Relaxed structures: amorphous SiO2/HfO2 with an oxide layer of 75% Mo and 25% Ra

Each slab has the added oxide between SiO2 below and HfO2 above. Learned potentials melted, quenched and relaxed it. DFT then relaxed only its middle, for up to 12 steps.

A slab (Hf24Mo6O116Ra2Si24), relaxed in r2SCAN:
172
Lattice="10.5 0 0 0 10.5 0 0 0 31" pbc="T T F"
O 8.124 0.929 5.347
O 9.106 3.44 5.548
O 7.974 6.078 5.491
O 0.269 1.223 5.619
O 7.489 8.835 5.564
O 5.513 0.102 5.66
Si 9.298 1.867 5.985
Si 7.098 10.354 6.009
O 2.879 0.58 6.159
Si 7.268 7.373 6.245
O 4.642 2.486 6.252
Si 8.251 4.642 6.269
O 5.643 7.14 6.284
O 1.047 9.253 6.424
Si 1.318 0.357 6.54
Si 4.408 0.924 6.543
O 6.774 4.021 6.469
O 4.247 4.987 6.506
O 2.831 7.26 6.603
Si 5.257 3.793 6.938
Si 4.265 6.544 6.926
Si 1.547 7.996 7.33
O 7.22 0.104 7.621
O 9.171 1.807 7.605
O 0.276 7.023 7.612
O 9.016 5.047 7.659
O 8.074 7.434 7.678
O 4.71 0.629 8.133
O 1.049 0.831 8.076
Si 9.333 6.546 8.233
O 5.75 8.758 8.437
O 4.401 6.579 8.548
O 5.366 3.629 8.551
O 2.059 8.61 8.737
Si 6.03 10.327 8.674
Si 10.263 1.562 8.758
O 2.837 3.448 9.111
O 0.239 3.002 9.347
Si 5.315 7.55 9.432
Si 4.329 3.564 9.778
O 9.229 6.526 9.828
O 9.708 0.665 10.025
O 6.417 0.301 10.132
Si 1.518 3.643 10.082
O 6.586 6.864 10.117
Si 2.713 8.618 10.215
O 1.288 5.174 10.538
O 4.233 8.079 10.474
O 4.428 2.278 10.737
O 4.496 4.841 10.789
Si 7.953 6.412 10.827
O 1.793 7.615 11.007
O 2.835 10.04 10.978
Si 9.53 0.034 11.522
O 7.804 4.918 11.459
O 1.635 2.929 11.575
Si 1.582 6.242 11.745
O 10.191 9.076 11.698
Si 6.469 0.262 11.752
O 8.006 10.409 12.042
O 8.279 7.383 12.066
O 5.307 9.748 12.24
Si 4.557 2.156 12.359
Si 4.319 5.014 12.414
Si 3.681 10.008 12.404
O 6.12 1.681 12.473
O 10.261 0.999 12.626
O 2.9 5.794 12.613
O 0.254 6.567 12.631
Si 9.727 7.842 12.672
O 3.566 1.035 12.945
Mo 0.414 2.675 12.978
O 9.595 3.807 13.02
O 4.196 3.541 13.069
O 5.729 5.549 13.067
Mo 7.486 4.859 13.356
O 3.008 8.932 13.36
O 9.469 8.38 14.161
O 7.321 3.416 14.376
O 8.159 5.972 14.406
O 1.178 2.705 14.459
O 4.616 7.527 15.102
Mo 3.019 8.354 15.203
O 1.655 7.308 15.296
O 5.253 2.906 15.858
O 2.751 9.934 15.921
Mo 8.944 8.102 15.964
O 7.465 1.105 16.219
Mo 7.002 2.758 16.291
O 7.229 7.851 16.319
O 9.709 6.774 16.701
O 9.526 9.533 16.758
O 4.769 5.392 16.924
Hf 5.282 7.31 17.097
O 5.214 9.568 17.099
O 8.141 3.794 17.207
O 3.344 7.906 17.318
O 2.33 3.679 17.388
Hf 4.281 3.591 17.575
O 1.325 0.202 17.991
Ra 1.447 6.195 18.047
O 3.615 1.517 18.147
O 10.144 2.186 18.144
O 6.223 2.494 18.113
Hf 3.202 9.888 18.108
Hf 6.1 0.386 18.21
Hf 1.65 2.179 18.575
O 7.797 10.137 18.649
Hf 9.811 0.131 18.694
O 5.831 6.704 18.982
Hf 8.844 3.334 19.268
O 10.207 4.662 19.435
O 10.188 8.87 19.445
O 4.426 4.391 19.536
O 4.915 10.132 19.574
O 2.579 9.029 19.822
O 7.553 4.799 20.041
O 1.917 3.5 20.092
O 8.743 1.497 20.236
O 0.739 0.903 20.408
Mo 5.919 5.401 20.391
Ra 7.589 8.506 20.867
O 0.834 6.73 20.964
Hf 0.898 8.699 21.02
O 3.719 1.518 21.187
Hf 3.712 3.395 21.277
Hf 0.643 4.756 21.28
Hf 4.013 10.114 21.445
O 5.87 6.609 21.582
Hf 10.019 1.261 21.839
O 9.73 3.415 21.808
O 5.538 4.099 21.782
O 9.689 9.722 22.009
O 2.279 9.492 22.232
O 5.696 9.538 22.163
O 2.346 4.401 22.251
O 0.56 0.389 23.784
O 4.059 0.396 23.78
O 7.56 0.396 23.782
O 0.563 5.639 23.787
O 4.06 5.647 23.785
O 7.559 5.648 23.788
O 0.562 3.113 23.978
O 4.061 3.121 23.981
O 7.564 3.122 23.975
O 0.56 8.363 23.969
O 4.061 8.37 23.982
O 7.559 8.37 23.981
Hf 2.31 4.234 24.27
Hf 5.812 4.239 24.266
Hf 9.314 4.237 24.269
Hf 2.309 9.483 24.262
Hf 5.81 9.486 24.268
Hf 9.311 9.485 24.263
Hf 0.56 1.645 25.369
Hf 4.059 1.648 25.366
Hf 7.561 1.652 25.365
Hf 0.56 6.9 25.367
Hf 4.06 6.898 25.371
Hf 7.56 6.902 25.372
O 2.309 0.353 25.734
O 5.807 0.358 25.737
O 9.309 0.355 25.735
O 2.313 5.606 25.741
O 5.808 5.607 25.74
O 9.311 5.608 25.74
O 2.308 2.795 25.798
O 5.813 2.799 25.79
O 9.311 2.797 25.795
O 2.305 8.048 25.793
O 5.811 8.049 25.799
O 9.314 8.05 25.791

A slab (Hf24Mo6O116Ra2Si24), relaxed in r2SCAN:
172
Lattice="10.5 0 0 0 10.5 0 0 0 31" pbc="T T F"
O 4.651 5.591 5.425
O 7.371 4.934 5.453
O 6.246 7.569 5.64
O 1.428 1.684 5.7
O 9.384 2.866 5.695
O 2.756 3.813 5.661
Si 6.162 5.963 5.942
O 9.777 0.232 5.965
O 4.251 1.66 6.127
Si 3.29 5.213 6.244
Si 10.389 1.69 6.269
Si 2.782 2.344 6.349
O 6.855 2.518 6.305
Si 8.045 3.649 6.281
O 2.093 6.323 6.256
O 6.211 10.37 6.266
O 8.3 8.687 6.413
O 0.492 8.458 6.603
Si 6.706 8.83 6.586
Si 5.757 1.38 6.74
Si 9.676 9.382 6.848
Si 1.117 7.121 7.295
O 6.214 5.723 7.548
O 8.59 4.231 7.721
O 3.717 4.89 7.774
O 10.267 6.33 7.78
O 10.495 1.789 7.9
O 2.528 2.356 7.968
O 6.161 8.542 8.083
O 5.701 1.542 8.353
O 9.468 9.701 8.419
Si 9.78 4.975 8.547
O 0.676 4.146 8.585
Si 5.046 5.304 8.579
O 2.06 7.514 8.566
Si 1.121 2.605 8.742
O 5.54 4.036 9.43
O 4.779 6.665 9.421
Si 5.906 7.844 9.542
Si 5.588 2.438 9.679
O 9.032 5.178 9.937
O 9.419 7.718 9.914
Si 9.788 9.265 9.923
Si 1.809 7.918 10.143
O 0.881 9.269 10.214
O 1.131 2.273 10.322
O 7.08 7.007 10.325
O 4.229 2 10.427
O 5.453 9.058 10.515
Si 8.592 6.568 10.623
O 6.841 2.153 10.682
O 1.148 6.638 10.89
O 3.09 8.276 11.018
O 8.921 9.998 11.07
Si 4.32 9.049 11.694
Si 1.204 2.817 11.856
Si 3.992 1.645 11.988
O 0.789 4.37 12.011
O 3.863 0.042 12.12
Si 0.397 5.933 12.129
O 9.278 6.298 12.088
Si 6.852 2.143 12.306
O 2.676 2.469 12.44
Si 8.367 9.94 12.606
O 0.138 2.008 12.775
O 5.305 2.156 12.811
O 7.612 0.845 12.868
O 7.639 3.461 12.86
O 7.423 8.695 12.919
O 6.595 6.232 12.999
O 4.867 8.259 12.982
O 0.884 6.565 13.539
O 9.657 9.883 13.612
Si 6.272 7.764 13.661
Mo 7.459 4.943 13.983
Mo 0.098 0.882 14.27
O 8.968 5.421 14.641
O 1.648 0.414 14.705
O 6.315 7.54 15.202
O 6.472 4.423 15.265
Mo 0.43 6.976 15.316
O 9.846 1.639 15.585
O 9.511 7.874 15.93
O 1.721 8.062 15.878
O 0.618 5.664 16.36
O 2.049 3.2 16.603
O 4.505 1.433 17.086
Ra 5.634 6.083 17.414
O 1.859 0.721 17.597
O 8.651 6.076 17.648
Mo 2.871 2.11 17.654
O 2.86 6.579 17.663
Mo 2.206 8.137 17.911
Mo 9.079 7.704 17.959
O 0.324 8.706 18.03
O 3.578 9.164 18.122
O 7.548 8.51 18.2
O 4.25 3.653 18.323
Hf 5.905 2.066 18.435
O 7.216 3.567 18.481
Ra 10.412 3.774 18.568
O 7.189 0.639 18.742
O 2.354 2.462 19.535
O 9.542 7.5 19.705
O 1.994 7.904 19.804
O 5.377 8.221 20.017
O 5.094 0.268 20.051
O 2.058 5.194 20.052
O 5.462 5.423 20.143
Hf 6.947 9.614 20.055
O 8.854 5.085 20.228
O 1.904 10.393 20.248
O 5.491 2.797 20.313
Hf 3.662 4.03 20.271
O 9.011 10.155 20.3
Hf 7.13 4.163 20.457
Hf 0.262 9.196 20.472
Hf 3.671 9.279 20.475
O 0.024 2.31 21.066
O 7.417 7.807 21.367
Hf 1.806 1.467 21.513
O 7.566 2.584 21.616
Hf 1.939 6.403 21.638
Hf 9.048 6.482 21.639
Hf 5.534 6.812 21.614
Hf 8.985 1.201 21.687
Hf 5.29 1.407 21.745
O 3.507 2.567 21.804
O 0.28 7.806 21.838
O 3.638 7.787 21.812
O 7.007 0.06 21.974
O 3.73 0.016 22.141
O 3.71 5.267 22.1
O 0.246 0.013 22.166
O 0.243 5.32 22.189
O 7.149 5.386 22.169
O 1.945 1.2 23.785
O 5.439 1.198 23.779
O 8.948 1.201 23.777
O 1.945 6.448 23.781
O 5.442 6.449 23.781
O 8.946 6.452 23.779
O 1.943 3.926 23.975
O 5.44 3.927 23.97
O 8.942 3.929 23.971
O 1.946 9.175 23.973
O 5.441 9.177 23.977
O 8.945 9.181 23.973
Hf 0.192 5.046 24.264
Hf 3.692 5.047 24.266
Hf 7.192 5.046 24.264
Hf 0.196 10.297 24.265
Hf 3.693 10.296 24.27
Hf 7.193 10.294 24.264
Hf 1.942 2.462 25.366
Hf 5.441 2.461 25.36
Hf 8.943 2.46 25.359
Hf 1.943 7.711 25.364
Hf 5.443 7.71 25.365
Hf 8.944 7.713 25.361
O 0.193 1.171 25.736
O 3.694 1.172 25.739
O 7.194 1.171 25.73
O 0.193 6.423 25.733
O 3.692 6.421 25.736
O 7.194 6.422 25.733
O 0.19 3.612 25.79
O 3.693 3.614 25.792
O 7.19 3.611 25.786
O 0.194 8.864 25.79
O 3.691 8.863 25.797
O 7.193 8.862 25.79

A slab (Hf24Mo6O116Ra2Si24), relaxed in r2SCAN:
172
Lattice="10.5 0 0 0 10.5 0 0 0 31" pbc="T T F"
O 0.847 8.879 5.284
O 0.932 1.259 5.5
O 0.265 6.257 5.611
O 2.784 7.264 5.626
Si 1.23 7.497 6.054
Si 0.783 10.255 6.135
O 1.045 3.868 6.205
O 5.348 8.243 6.236
O 8.918 4.305 6.273
O 4.71 5.647 6.364
Si 10.377 4.962 6.518
Si 4.135 7.156 6.483
Si 1.398 2.364 6.629
O 9.794 10.191 6.731
O 8.168 1.87 6.855
O 2.973 2.084 6.93
O 4.761 0.127 7.02
O 6.418 3.913 7.051
Si 7.937 3.423 7.228
O 7.31 9.97 7.236
O 2.071 10.156 7.153
Si 5.804 9.42 7.304
Si 8.584 0.428 7.478
Si 3.33 0.616 7.56
Si 5.347 4.935 7.68
O 1.03 7.616 7.684
O 0.608 2.029 8.01
O 3.703 7.353 8.042
O 10.328 5.417 8.08
O 4.253 4.157 8.589
O 5.888 6.121 8.702
O 8.192 3.64 8.801
Si 0.256 6.779 8.849
O 5.713 8.797 8.808
O 9.165 0.664 9
Si 4.938 7.411 9.098
O 3.46 0.611 9.167
O 9.555 7.744 9.441
Si 1.035 2.227 9.601
Si 8.829 2.289 9.659
O 2.305 3.153 9.856
Si 3.818 3.673 10.078
O 1.247 6.497 10.081
O 10.22 2.886 10.215
O 1.21 0.807 10.354
O 2.224 8.912 10.383
Si 2.582 10.47 10.39
O 4.764 2.485 10.709
O 4.572 7.295 10.651
O 7.943 2.147 10.997
Si 9.179 8.001 11.022
O 3.755 4.864 11.155
Si 1.532 7.673 11.178
O 8.463 6.614 11.43
O 8.226 9.257 11.428
O 3.511 0.29 11.66
O 6.085 0.366 11.836
Si 4.763 1.304 11.823
O 6.808 4.456 11.823
Si 3.95 6.324 11.802
O 0.111 8.147 11.802
Si 7.787 3.187 12.221
O 2.539 7.014 12.24
Si 7.955 5.493 12.437
Si 7.051 9.718 12.484
O 8.998 4.232 12.672
O 6.201 8.396 12.827
O 4.837 6.251 13.136
O 4.448 1.994 13.292
O 7.344 2.336 13.506
O 7.396 6.213 13.765
Si 6.033 7.11 13.809
O 7.63 10.255 13.922
O 2.139 0.43 14.188
Mo 3.641 1.003 14.668
O 4.764 10.137 14.838
Mo 7.538 1.325 15.082
O 5.778 7.533 15.321
O 8.928 2.021 15.756
O 6.18 2.034 15.91
O 3.385 1.793 16.237
Hf 5.894 9.192 16.377
O 7.462 10.436 16.626
O 9.945 4.455 16.802
O 2.276 4.465 17.38
O 1.292 7.768 17.384
O 4.567 10.009 17.528
O 0.612 2.066 17.634
O 6.683 5.774 17.626
O 9.015 7.103 17.675
O 4.695 3.494 17.844
Mo 0.654 3.831 17.826
O 4.134 6.513 17.918
O 9.852 9.732 18.01
Hf 4.206 1.385 18.138
Ra 7.614 3.317 18.073
O 6.701 8.533 18.139
Mo 0.023 7.882 18.484
Mo 3.875 4.951 18.554
O 2.554 0.501 18.77
Mo 7.47 6.779 18.767
Hf 7.902 10.15 18.811
O 6.142 1.108 19.023
Hf 0.634 0.52 19.062
O 9.093 1.194 19.51
O 0.046 4.027 19.506
O 0.288 6.519 19.613
O 2.526 5.07 19.826
O 8.678 8.433 19.808
O 0.919 9.038 19.898
O 5.019 4.964 20.043
O 8.045 5.478 19.962
Ra 4.171 8.739 19.991
O 6.273 7.167 20.123
O 3.991 2.03 20.194
O 0.813 1.611 20.766
O 7.193 10.29 20.955
Hf 5.863 1.588 21.06
O 7.514 2.716 21.158
Hf 0.567 5.14 21.221
Hf 9.302 1.815 21.496
Hf 6.58 5.643 21.565
Hf 2.692 1.629 21.736
Hf 3.572 5.069 21.651
O 2.075 6.687 21.72
Hf 8.282 8.741 21.75
O 2.043 3.734 21.912
Hf 1.198 8.517 21.852
O 2.202 10.213 21.89
O 4.714 0.368 22.107
O 9.95 3.644 22.106
O 4.826 6.606 22.124
O 10.07 7.25 22.116
O 9.796 10.272 22.123
O 4.954 3.572 22.168
O 7.4 7.115 22.385
O 3.418 1.759 23.773
O 8.666 1.757 23.769
O 3.413 5.251 23.775
O 8.663 5.251 23.777
O 3.417 8.75 23.776
O 8.665 8.748 23.775
O 0.691 1.754 23.97
O 5.942 1.752 23.965
O 0.689 5.253 23.978
O 5.94 5.251 23.972
O 0.691 8.75 23.973
O 5.941 8.751 23.97
Hf 4.829 0.002 24.259
Hf 10.079 0.002 24.256
Hf 4.825 3.501 24.258
Hf 10.076 3.502 24.262
Hf 4.826 7 24.259
Hf 10.076 7.002 24.265
Hf 2.163 1.753 25.357
Hf 7.413 1.753 25.354
Hf 2.162 5.251 25.362
Hf 7.411 5.25 25.36
Hf 2.162 8.75 25.36
Hf 7.411 8.75 25.358
O 3.456 0.004 25.729
O 8.705 0.004 25.724
O 3.454 3.501 25.731
O 8.705 3.501 25.734
O 3.453 7.001 25.73
O 8.703 7.002 25.735
O 1.016 0.003 25.783
O 6.266 0.004 25.783
O 1.014 3.5 25.789
O 6.264 3.501 25.783
O 1.013 7.004 25.793
O 6.263 7.002 25.786
